Relaxed structures from a DFT study of the Lomer edge dislocation in InP (F-43m)

They can include metastable forms and reference structures, such as a clean host or a free molecule. Learned potentials proposed many of the starting structures, and made any amorphous part.

A clean dipole's atoms and cell (140 In and 140 P atoms), relaxed in r2SCAN:
280
Lattice="20.6708 -20.9767 -2.0937 20.6722 20.9767 2.0832 0 0 8.3535" pbc="T T T"
In 20.705 -18.765 -0.005
P 22.861 -17.261 -0.006
P 18.73 -17.211 -0.005
In 21.263 -12.775 -0.005
In 25.397 -12.805 -0.006
In 17.208 -12.647 -0.004
In 13.132 -12.447 -0.003
P 23.348 -11.264 -0.006
P 27.555 -11.349 -0.007
P 19.284 -11.203 -0.004
P 11.023 -11.096 -0.002
P 15.233 -11.098 -0.004
In 8.952 -6.917 -0.002
In 13.094 -6.916 -0.003
In 17.189 -6.833 -0.004
In 21.202 -6.742 -0.005
In 25.358 -6.737 -0.006
In 29.584 -6.652 -0.008
In 33.806 -6.653 -0.008
P 11.023 -5.535 -0.003
P 6.934 -5.434 -0.002
P 15.113 -5.435 -0.003
P 19.127 -5.229 -0.005
P 23.238 -5.226 -0.006
P 27.417 -5.176 -0.007
P 35.973 -5.176 -0.009
P 31.695 -5.061 -0.008
In 9.654 -1.227 -0.003
In 12.392 -1.227 -0.002
In 1.57 -0.768 0
In 5.726 -0.848 -0.001
In 16.32 -0.848 -0.004
In 20.476 -0.768 -0.005
In 24.686 -0.736 -0.006
In 38.703 -0.736 -0.01
In 28.969 -0.647 -0.007
In 34.421 -0.648 -0.009
P 20.232 -20.21 2.083
In 23.125 -15.786 2.083
In 19.004 -15.744 2.083
P 21.112 -14.252 2.083
P 25.281 -14.313 2.082
P 17.119 -14.082 2.085
In 19.297 -9.756 2.084
In 23.364 -9.761 2.082
In 27.55 -9.799 2.082
In 11.023 -9.691 2.086
In 15.219 -9.694 2.085
P 8.923 -8.324 2.086
P 13.123 -8.323 2.085
P 17.273 -8.255 2.085
P 25.453 -8.257 2.082
P 21.315 -8.221 2.083
P 29.623 -8.207 2.081
In 11.023 -4.127 2.086
In 7.065 -4.017 2.087
In 14.981 -4.017 2.085
In 18.898 -3.766 2.084
In 23.016 -3.74 2.083
In 27.263 -3.663 2.081
In 36.127 -3.663 2.08
In 31.695 -3.51 2.081
P 9.073 -2.577 2.086
P 12.973 -2.578 2.086
P 5.256 -2.28 2.087
P 16.79 -2.28 2.084
P 20.882 -2.222 2.083
P 25.048 -2.208 2.082
P 38.342 -2.208 2.079
P 29.365 -2.116 2.081
P 34.024 -2.116 2.08
In 8.505 2.006 2.086
In 13.541 2.006 2.085
In 4.214 2.18 2.088
In 17.834 2.18 2.084
In 22.013 2.212 2.083
In 26.105 2.25 2.082
In 37.286 2.25 2.078
In 29.919 2.759 2.081
In 33.472 2.759 2.08
P 11.023 3.207 2.086
P 6.46 3.61 2.087
P 15.586 3.61 2.085
P 19.856 3.715 2.084
P 23.988 3.765 2.083
P 27.811 4.071 2.081
P 35.579 4.071 2.08
P 31.695 4.472 2.081
In 8.945 8.008 2.086
In 13.102 8.008 2.085
In 17.321 8.171 2.084
In 21.455 8.201 2.083
In 25.51 8.329 2.082
In 29.586 8.529 2.081
P 11.024 9.605 2.086
P 15.163 9.627 2.085
P 19.37 9.712 2.084
P 23.434 9.773 2.082
P 27.485 9.878 2.082
In 25.529 14.144 2.082
In 17.361 14.239 2.085
In 21.517 14.235 2.083
P 23.591 15.748 2.083
P 19.48 15.75 2.084
In 20.705 -18.764 4.172
P 22.861 -17.261 4.171
P 18.73 -17.211 4.172
In 21.263 -12.775 4.172
In 25.397 -12.805 4.17
In 17.208 -12.647 4.173
In 13.132 -12.447 4.174
P 23.348 -11.264 4.171
P 27.555 -11.349 4.17
P 19.284 -11.203 4.172
P 11.023 -11.096 4.174
P 15.233 -11.098 4.173
In 8.952 -6.917 4.175
In 13.094 -6.917 4.174
In 17.19 -6.833 4.173
In 21.201 -6.742 4.172
In 25.358 -6.737 4.17
In 29.584 -6.653 4.17
In 33.806 -6.653 4.169
P 11.023 -5.536 4.174
P 6.933 -5.435 4.175
P 15.113 -5.435 4.174
P 19.127 -5.229 4.172
P 23.238 -5.227 4.171
P 27.417 -5.176 4.17
P 35.973 -5.176 4.168
P 31.695 -5.061 4.169
In 9.655 -1.224 4.174
In 12.393 -1.226 4.175
In 1.57 -0.768 4.177
In 5.726 -0.848 4.176
In 16.32 -0.848 4.173
In 20.477 -0.768 4.172
In 24.687 -0.736 4.171
In 38.703 -0.736 4.167
In 28.968 -0.648 4.17
In 34.422 -0.647 4.168
P 7.936 0.617 4.175
P 14.11 0.616 4.173
P 3.755 0.735 4.176
P 18.291 0.735 4.172
P 22.486 0.766 4.171
P 26.701 0.827 4.171
P 36.689 0.828 4.167
P 30.579 1.375 4.169
P 32.812 1.377 4.169
In 11.024 4.803 4.174
In 6.655 5.102 4.176
In 15.392 5.101 4.173
In 19.593 5.19 4.172
In 23.715 5.232 4.171
In 27.698 5.506 4.17
In 35.692 5.507 4.168
In 31.695 5.828 4.169
P 8.921 6.442 4.175
P 13.125 6.442 4.174
P 17.436 6.663 4.173
P 21.606 6.725 4.172
P 25.599 6.895 4.17
P 29.59 7.135 4.169
P 33.801 7.136 4.168
In 11.024 11.168 4.174
In 15.169 11.178 4.173
In 19.354 11.215 4.172
In 23.421 11.221 4.17
In 27.499 11.283 4.17
P 17.265 12.719 4.173
P 25.445 12.722 4.17
P 13.095 12.769 4.174
P 21.403 12.756 4.172
In 19.702 17.236 4.172
In 23.82 17.211 4.171
P 21.836 18.755 4.171
P 20.232 -20.21 6.26
In 23.125 -15.786 6.26
In 19.004 -15.744 6.26
P 21.112 -14.251 6.26
P 25.281 -14.313 6.259
P 17.119 -14.082 6.261
In 19.297 -9.756 6.261
In 23.364 -9.761 6.259
In 27.549 -9.799 6.258
In 11.023 -9.691 6.263
In 15.219 -9.693 6.261
P 8.923 -8.324 6.263
P 13.123 -8.324 6.262
P 17.273 -8.255 6.261
P 25.453 -8.257 6.259
P 21.315 -8.221 6.26
P 29.623 -8.207 6.258
In 11.023 -4.127 6.262
In 7.065 -4.017 6.263
In 14.981 -4.017 6.262
In 18.898 -3.766 6.26
In 23.016 -3.74 6.259
In 27.263 -3.663 6.258
In 36.127 -3.663 6.256
In 31.695 -3.511 6.257
P 9.073 -2.577 6.262
P 12.973 -2.578 6.263
P 5.256 -2.281 6.264
P 16.79 -2.28 6.261
P 20.882 -2.222 6.26
P 25.047 -2.208 6.259
P 38.342 -2.208 6.256
P 29.365 -2.116 6.258
P 34.024 -2.116 6.256
In 8.506 2.006 6.264
In 13.54 2.006 6.262
In 4.213 2.179 6.265
In 17.833 2.18 6.26
In 22.013 2.212 6.26
In 26.104 2.25 6.26
In 37.286 2.25 6.256
In 29.919 2.759 6.257
In 33.471 2.759 6.257
P 11.023 3.207 6.262
P 6.46 3.61 6.264
P 15.586 3.609 6.262
P 19.856 3.715 6.26
P 23.987 3.765 6.26
P 27.811 4.071 6.258
P 35.579 4.071 6.257
P 31.695 4.472 6.257
In 8.945 8.008 6.263
In 13.102 8.008 6.262
In 17.321 8.171 6.261
In 21.455 8.201 6.26
In 25.51 8.33 6.259
In 29.586 8.529 6.258
P 11.024 9.605 6.263
P 15.163 9.627 6.262
P 19.37 9.712 6.261
P 23.434 9.774 6.259
P 27.485 9.878 6.259
In 25.529 14.143 6.259
In 17.361 14.239 6.261
In 21.517 14.234 6.26
P 23.591 15.747 6.26
P 19.48 15.75 6.261
P 14.109 0.616 8.35
P 18.291 0.735 8.349
P 22.485 0.766 8.348
P 26.701 0.827 8.347
P 36.689 0.827 8.344
P 30.578 1.377 8.346
P 32.811 1.376 8.346
In 15.392 5.102 8.35
In 19.593 5.19 8.349
In 23.715 5.232 8.348
In 27.698 5.507 8.346
In 35.692 5.507 8.345
In 31.695 5.826 8.346
P 17.436 6.663 8.35
P 21.606 6.725 8.348
P 25.599 6.895 8.347
P 29.59 7.136 8.346
P 33.8 7.136 8.345
In 19.354 11.215 8.349
In 23.421 11.221 8.348
In 27.499 11.283 8.347
P 17.266 12.719 8.35
P 25.445 12.722 8.347
P 21.403 12.756 8.348
In 19.702 17.236 8.349
In 23.82 17.211 8.348
P 21.836 18.755 8.348
P 7.937 0.616 8.352
P 3.755 0.735 8.353
In 11.023 4.802 8.351
In 6.655 5.102 8.352
P 8.922 6.442 8.351
P 13.125 6.442 8.351
In 11.024 11.168 8.351
In 15.169 11.178 8.35
P 13.095 12.769 8.351

A clean dipole's atoms and cell (140 In and 140 P atoms), relaxed in r2SCAN:
280
Lattice="21.5216 -20.9534 -1.988 19.8228 20.9534 2.1494 0 0 8.3535" pbc="T T T"
In 9.697 -8.476 -0.084
P 15.912 -7.283 -0.128
P 11.802 -7.126 -0.14
P 15.879 -12.941 0.021
In 17.995 -8.686 0.004
In 13.82 -8.64 -0.028
P 7.87 -6.734 0.041
In 6.361 -2.209 0.045
P 4.302 -0.724 0.043
In 21.811 -20.228 0.121
P 19.759 -18.756 0.105
In 17.957 -14.381 0.07
In 22.144 -14.308 0.115
P 20.046 -12.901 0.077
In 22.015 -8.342 0.15
P 23.922 -6.66 0.127
In 10.56 -2.343 0.135
In 20.908 -2.335 0.102
In 25.147 -2.044 0.114
P 18.605 -0.769 0.13
P 8.565 -0.744 0.084
P 33.041 -0.668 0.15
P 22.675 -0.598 0.108
In 26.253 -14.184 0.168
P 24.175 -12.704 0.155
P 28.298 -12.596 0.193
In 26.155 -7.992 0.179
In 30.331 -7.935 0.219
P 19.846 -6.989 0.183
P 28.197 -6.368 0.217
In 35.043 -2.196 0.193
P 37.225 -0.756 0.171
P 32.477 -6.478 0.272
P 12.867 -0.731 0.308
In 30.67 -1.764 0.409
In 17.071 -2.68 0.525
In 29.24 0.666 1.244
P 13.831 -4.479 1.297
In 15.86 -5.904 1.944
In 11.755 -5.729 1.947
P 27.731 2.618 2.011
In 15.903 -11.523 2.107
In 11.767 -11.38 2.053
P 17.99 -10.091 2.098
P 13.869 -10.019 2.06
In 8.002 -5.263 2.14
P 6.058 -3.677 2.129
In 4.486 0.758 2.134
In 25.686 1.168 2.085
P 2.42 2.227 2.123
P 23.608 2.597 2.139
In 29.539 6.826 2.104
In 25.424 6.866 2.083
P 31.64 8.188 2.116
P 27.485 8.304 2.102
P 23.385 8.377 2.142
In 19.923 -17.29 2.192
In 24.093 -17.244 2.224
P 17.866 -15.825 2.161
P 22.028 -15.782 2.204
In 20.108 -11.459 2.163
In 24.214 -11.194 2.247
P 22.064 -9.82 2.234
In 23.726 -5.158 2.21
P 10.159 -3.802 2.205
P 21.444 -3.783 2.193
P 25.673 -3.523 2.211
In 17.732 0.583 2.222
In 8.719 0.769 2.179
In 21.909 0.761 2.194
In 33.29 0.804 2.223
P 15.347 2.034 2.182
P 6.629 2.248 2.163
P 19.675 2.246 2.213
P 35.441 2.217 2.23
P 10.862 2.257 2.223
P 31.259 2.26 2.157
In 33.599 6.586 2.159
In 13.042 6.73 2.196
In 17.204 6.713 2.192
In 8.851 6.826 2.195
In 21.321 6.879 2.168
P 10.959 8.316 2.2
P 15.118 8.264 2.201
P 19.221 8.321 2.176
In 17.29 12.804 2.183
In 21.465 12.794 2.164
In 25.575 12.765 2.163
In 13.044 12.906 2.22
P 15.23 14.309 2.187
P 19.422 14.291 2.172
P 23.574 14.3 2.17
In 17.753 18.719 2.169
In 21.966 18.738 2.177
P 19.906 20.208 2.17
P 26.178 -15.698 2.254
In 28.302 -11.056 2.282
P 26.207 -9.54 2.266
P 30.367 -9.499 2.305
In 19.67 -5.54 2.286
In 28.098 -4.789 2.31
P 34.796 -3.666 2.286
In 37.454 0.709 2.256
In 32.485 -4.933 2.37
In 13.021 0.829 2.373
P 17.519 -4.121 2.53
P 30.365 -3.341 2.469
In 14.149 -3.116 3.281
P 15.912 -7.283 4.049
P 11.802 -7.126 4.036
P 15.081 -1.001 4.034
In 13.82 -8.64 4.149
In 9.697 -8.476 4.093
In 27.593 4.012 4.117
In 17.957 -14.381 4.247
P 15.879 -12.941 4.198
In 17.995 -8.686 4.181
P 7.87 -6.734 4.218
In 6.361 -2.209 4.222
P 4.302 -0.724 4.22
P 26.533 -0.014 4.176
In 31.46 3.709 4.249
In 23.464 3.994 4.226
P 33.556 5.158 4.249
P 25.504 5.454 4.166
P 29.622 5.452 4.192
In 27.449 9.706 4.191
In 23.409 9.831 4.234
P 29.553 11.078 4.159
P 25.494 11.31 4.247
In 21.811 -20.228 4.298
P 19.759 -18.756 4.282
In 22.144 -14.308 4.292
In 26.253 -14.184 4.345
P 20.046 -12.901 4.253
P 24.175 -12.704 4.332
In 22.015 -8.342 4.326
P 23.922 -6.66 4.304
In 10.56 -2.343 4.311
In 20.908 -2.335 4.279
In 25.147 -2.044 4.291
P 18.605 -0.769 4.307
P 37.225 -0.756 4.348
P 8.565 -0.744 4.261
P 33.041 -0.668 4.327
P 22.675 -0.598 4.285
In 15.228 3.605 4.278
In 19.458 3.74 4.296
In 35.584 3.663 4.314
In 6.729 3.762 4.254
In 10.915 3.788 4.306
P 13.093 5.175 4.283
P 17.274 5.181 4.281
P 8.822 5.293 4.284
P 21.365 5.426 4.257
In 15.106 9.799 4.29
In 19.263 9.807 4.263
In 10.93 9.871 4.29
P 17.205 11.312 4.272
P 21.356 11.319 4.251
P 13.035 11.369 4.305
In 15.345 15.795 4.274
In 19.582 15.768 4.26
In 23.749 15.771 4.26
P 17.525 17.248 4.259
P 21.721 17.269 4.264
P 28.298 -12.596 4.369
In 26.155 -7.992 4.356
In 30.331 -7.935 4.396
P 19.846 -6.989 4.359
P 32.477 -6.478 4.448
P 28.197 -6.368 4.394
In 35.043 -2.196 4.37
P 12.868 -0.731 4.484
In 30.67 -1.764 4.586
In 17.071 -2.68 4.701
In 29.24 0.667 5.421
P 13.831 -4.479 5.473
In 15.86 -5.904 6.121
In 11.755 -5.729 6.124
In 11.767 -11.38 6.23
P 13.869 -10.019 6.237
P 27.732 2.618 6.188
P 17.866 -15.825 6.338
In 15.903 -11.523 6.284
In 20.108 -11.459 6.34
P 17.99 -10.091 6.274
In 8.002 -5.263 6.317
P 6.058 -3.677 6.306
In 4.486 0.758 6.311
In 25.686 1.168 6.262
P 2.42 2.227 6.3
P 6.63 2.248 6.34
P 31.259 2.26 6.333
P 23.608 2.597 6.315
In 33.599 6.586 6.336
In 29.539 6.826 6.28
In 21.321 6.879 6.344
In 25.424 6.866 6.259
P 31.64 8.188 6.292
P 27.485 8.304 6.279
P 23.385 8.377 6.319
In 21.465 12.794 6.34
In 25.575 12.765 6.34
P 19.422 14.291 6.349
P 23.574 14.3 6.346
In 17.753 18.719 6.346
P 19.906 20.208 6.347
In 19.923 -17.29 6.369
In 24.093 -17.244 6.401
P 22.028 -15.782 6.38
P 26.178 -15.698 6.431
In 24.214 -11.194 6.424
P 22.064 -9.82 6.41
P 26.207 -9.54 6.443
In 23.726 -5.158 6.387
P 10.159 -3.802 6.382
P 21.444 -3.783 6.37
P 25.673 -3.523 6.388
In 17.732 0.583 6.399
In 37.454 0.709 6.433
In 8.719 0.769 6.355
In 21.909 0.761 6.37
In 33.291 0.804 6.4
P 15.348 2.034 6.359
P 19.675 2.246 6.389
P 35.441 2.217 6.407
P 10.862 2.257 6.4
In 13.042 6.73 6.373
In 17.204 6.713 6.369
In 8.851 6.826 6.371
P 10.959 8.316 6.376
P 15.118 8.264 6.377
P 19.221 8.321 6.352
In 17.29 12.804 6.359
In 13.044 12.906 6.397
P 15.23 14.309 6.364
In 21.966 18.738 6.353
In 28.302 -11.056 6.459
P 30.367 -9.499 6.481
In 19.67 -5.54 6.462
In 32.485 -4.933 6.547
In 28.098 -4.789 6.487
P 34.796 -3.666 6.463
In 13.021 0.829 6.549
P 30.365 -3.341 6.645
P 17.519 -4.121 6.707
In 14.149 -3.116 7.458
P 15.081 -1.001 8.211
In 27.593 4.012 8.294
P 25.504 5.454 8.343
P 29.553 11.078 8.336
P 26.533 -0.014 8.353
In 31.46 3.709 8.426
In 6.729 3.762 8.431
In 23.464 3.994 8.403
P 33.556 5.158 8.426
P 21.365 5.426 8.434
P 29.622 5.452 8.369
In 27.449 9.706 8.367
In 19.263 9.807 8.44
In 23.409 9.831 8.41
P 17.205 11.312 8.448
P 21.356 11.319 8.427
P 25.494 11.31 8.424
In 19.582 15.768 8.437
In 23.749 15.771 8.437
P 17.525 17.248 8.436
P 21.721 17.269 8.441
In 15.228 3.605 8.455
In 19.458 3.74 8.473
In 35.584 3.663 8.491
In 10.915 3.788 8.483
P 13.093 5.175 8.46
P 17.274 5.181 8.458
P 8.822 5.293 8.461
In 15.106 9.799 8.467
In 10.93 9.871 8.466
P 13.035 11.369 8.482
In 15.345 15.795 8.45

A clean dipole's atoms and cell (140 In and 140 P atoms), relaxed in r2SCAN:
280
Lattice="21.3659 -20.8876 -2.0682 20.2508 20.8876 2.1521 0 0 8.3535" pbc="T T T"
In 21.21 -20.167 0.037
P 19.158 -18.672 0.04
P 23.361 -18.665 0.038
In 21.695 -14.193 0.042
In 25.839 -14.156 0.037
P 23.779 -12.642 0.038
P 27.95 -12.625 0.041
In 21.643 -8.222 0.043
In 25.854 -7.992 0.024
In 30.082 -8.004 0.021
P 23.649 -6.612 0.032
P 32.258 -6.559 0.029
P 27.955 -6.401 0.019
In 5.84 -2.315 0.026
In 24.981 -2.013 0.048
P 14.735 -1.284 0.045
P 8.037 -0.906 0.008
P 3.811 -0.771 0.021
In 17.541 -14.235 0.052
P 15.511 -12.741 0.079
P 19.621 -12.741 0.052
In 9.259 -8.404 0.061
In 13.404 -8.443 0.074
In 17.525 -8.406 0.062
P 11.334 -7.038 0.068
P 15.447 -6.993 0.069
P 7.259 -6.877 0.05
P 19.502 -6.828 0.059
In 12.729 -2.821 0.093
In 9.957 -2.615 0.054
In 16.861 -2.635 0.063
In 20.768 -2.297 0.065
In 39.102 -2.262 0.098
In 34.911 -2.209 0.096
P 18.588 -0.804 0.067
P 32.902 -0.659 0.101
P 37.068 -0.747 0.096
P 22.655 -0.642 0.063
P 12.281 1.412 0.935
In 25.608 1.085 1.94
P 30.196 -3.337 2.026
P 10.435 2.09 1.95
In 19.447 -17.197 2.123
In 23.605 -17.182 2.123
P 17.413 -15.704 2.132
P 21.556 -15.681 2.127
P 25.745 -15.674 2.119
In 19.669 -11.273 2.14
In 23.825 -11.13 2.124
In 27.963 -11.069 2.111
P 21.705 -9.709 2.131
P 30.087 -9.561 2.111
P 25.883 -9.528 2.115
In 7.343 -5.436 2.138
In 23.467 -5.125 2.128
In 32.307 -4.986 2.09
In 27.898 -4.816 2.097
P 9.363 -4.006 2.145
P 5.463 -3.761 2.118
P 25.487 -3.524 2.109
In 14.2 0.102 2.075
In 8.24 0.562 2.087
In 4.044 0.711 2.106
P 6.231 2.174 2.1
P 19.909 2.29 2.149
P 23.715 2.653 2.12
In 12.934 6.548 2.099
In 8.653 6.693 2.131
In 17.179 6.661 2.138
P 10.821 8.141 2.107
P 15.017 8.113 2.126
In 12.974 12.744 2.113
In 17.198 12.68 2.14
P 15.136 14.196 2.135
In 15.526 -11.299 2.158
P 13.464 -9.861 2.16
P 17.589 -9.842 2.151
In 11.274 -5.628 2.16
In 15.303 -5.592 2.166
In 19.325 -5.396 2.166
P 13.278 -4.159 2.192
P 17.212 -3.966 2.193
P 21.228 -3.74 2.153
P 34.598 -3.681 2.171
In 18.029 0.622 2.156
In 37.247 0.732 2.186
In 22.03 0.764 2.153
In 32.983 0.803 2.202
P 15.808 2.072 2.158
P 28.878 2.243 2.234
P 35.184 2.244 2.199
In 21.298 6.836 2.164
In 25.492 6.772 2.184
In 29.574 6.922 2.243
P 23.408 8.226 2.172
P 19.189 8.256 2.156
P 27.474 8.294 2.21
P 31.668 8.267 2.223
In 25.429 12.615 2.193
In 21.393 12.654 2.163
P 19.333 14.147 2.155
P 23.45 14.178 2.176
In 21.911 18.633 2.172
P 19.87 20.134 2.167
P 31.078 2.625 2.289
In 33.667 6.742 2.259
In 28.713 0.165 3.834
In 21.255 -20.171 4.212
P 19.233 -18.662 4.216
P 23.38 -18.659 4.215
In 17.526 -14.247 4.228
In 21.687 -14.195 4.217
In 25.836 -14.16 4.205
P 15.511 -12.732 4.246
P 19.61 -12.747 4.225
P 23.773 -12.643 4.212
P 27.945 -12.623 4.181
In 9.253 -8.408 4.239
In 13.411 -8.445 4.244
In 17.531 -8.42 4.247
In 21.664 -8.235 4.227
In 25.859 -7.991 4.204
In 30.087 -8.001 4.198
P 11.333 -7.052 4.241
P 7.261 -6.873 4.23
P 19.522 -6.859 4.237
P 23.657 -6.611 4.225
P 32.255 -6.544 4.177
P 27.96 -6.4 4.182
In 9.888 -2.618 4.237
In 16.69 -2.522 4.249
In 5.833 -2.305 4.204
In 20.711 -2.296 4.237
In 24.911 -2.095 4.189
In 30.621 -1.929 4.203
P 8.021 -0.867 4.212
P 3.802 -0.767 4.195
P 22.609 -0.653 4.24
P 26.207 0.077 4.158
In 10.845 3.512 4.162
In 15.347 3.531 4.232
In 6.437 3.673 4.184
In 19.515 3.73 4.244
In 27.844 3.854 4.163
P 13.048 4.946 4.185
P 8.673 5.072 4.175
P 17.331 5.167 4.236
P 25.697 5.272 4.225
P 21.43 5.388 4.243
In 15.015 9.649 4.211
In 10.808 9.714 4.183
In 19.196 9.734 4.242
P 12.933 11.21 4.198
P 17.1 11.19 4.231
In 19.501 15.634 4.246
In 15.288 15.677 4.233
P 17.456 17.141 4.245
P 15.457 -7.007 4.25
In 12.65 -2.787 4.254
In 39.094 -2.263 4.261
In 34.886 -2.192 4.252
P 14.513 -1.101 4.275
P 18.521 -0.798 4.255
P 37.059 -0.749 4.27
P 32.877 -0.634 4.31
In 35.573 3.705 4.277
In 23.542 3.991 4.256
P 33.627 5.293 4.342
P 29.637 5.548 4.345
In 23.372 9.671 4.271
In 27.432 9.712 4.291
In 31.617 9.663 4.322
P 29.529 11.066 4.302
P 21.314 11.173 4.256
P 25.387 11.178 4.281
In 23.618 15.65 4.266
P 21.601 17.162 4.256
In 31.531 3.92 4.465
P 30.23 -3.487 6.238
In 8.649 6.701 6.213
In 19.44 -17.197 6.312
In 23.583 -17.18 6.306
P 17.41 -15.703 6.323
P 21.542 -15.677 6.309
P 25.705 -15.661 6.302
In 15.52 -11.309 6.342
In 19.671 -11.28 6.315
In 23.834 -11.131 6.302
In 27.988 -11.101 6.288
P 13.472 -9.851 6.336
P 17.587 -9.854 6.335
P 21.707 -9.717 6.314
P 30.096 -9.568 6.287
P 25.905 -9.543 6.291
In 11.282 -5.636 6.325
In 15.296 -5.583 6.331
In 7.347 -5.432 6.319
In 19.336 -5.395 6.309
In 23.482 -5.096 6.307
In 32.344 -5.049 6.285
In 27.889 -4.85 6.275
P 13.271 -4.147 6.329
P 9.375 -4.009 6.327
P 17.22 -3.973 6.294
P 5.462 -3.763 6.291
P 21.235 -3.731 6.321
P 34.59 -3.664 6.342
P 25.506 -3.479 6.302
In 8.213 0.621 6.302
In 17.945 0.622 6.348
In 4.042 0.705 6.285
In 21.971 0.746 6.333
P 15.702 2.094 6.35
P 6.196 2.192 6.28
P 19.836 2.274 6.334
P 27.861 2.492 6.323
P 23.653 2.59 6.338
In 12.934 6.551 6.275
In 17.181 6.657 6.333
In 25.546 6.706 6.343
In 21.303 6.843 6.32
P 10.82 8.144 6.259
P 15.02 8.111 6.294
P 23.446 8.184 6.344
P 19.191 8.256 6.327
In 17.198 12.678 6.325
In 21.387 12.662 6.342
In 12.969 12.75 6.279
P 15.136 14.193 6.323
P 19.328 14.153 6.337
In 21.904 18.633 6.342
P 19.863 20.134 6.344
In 14.052 0.182 6.436
In 37.379 0.712 6.361
In 33.272 0.846 6.405
In 25.723 1.22 6.415
P 10.429 2.077 6.373
P 35.4 2.262 6.374
In 33.671 6.754 6.411
In 29.522 6.918 6.438
P 31.643 8.244 6.412
P 27.454 8.314 6.391
In 25.435 12.615 6.37
P 23.451 14.175 6.353
P 31.328 2.408 6.514
In 29.45 0.647 7.223
P 11.62 0.457 7.372
In 30.587 -1.854 8.223
In 10.572 3.793 8.339
P 8.483 5.259 8.343
P 26.635 -0.102 8.389
In 15.204 3.521 8.445
In 6.381 3.681 8.369
In 19.46 3.735 8.415
In 23.453 4.031 8.387
P 12.934 5.004 8.359
P 17.252 5.143 8.417
P 21.357 5.419 8.416
In 15.007 9.645 8.386
In 10.81 9.694 8.361
In 19.205 9.727 8.418
In 23.375 9.664 8.424
P 12.924 11.213 8.372
P 17.102 11.177 8.409
P 21.319 11.17 8.424
In 19.498 15.644 8.425
In 23.616 15.65 8.439
In 15.284 15.697 8.407
P 17.455 17.155 8.423
P 21.602 17.168 8.434
In 35.571 3.704 8.477
In 27.756 3.86 8.451
In 31.587 3.955 8.498
P 25.631 5.29 8.476
P 33.66 5.335 8.509
P 29.611 5.499 8.521
In 27.429 9.718 8.485
In 31.628 9.675 8.487
P 29.531 11.066 8.48
P 25.385 11.179 8.459
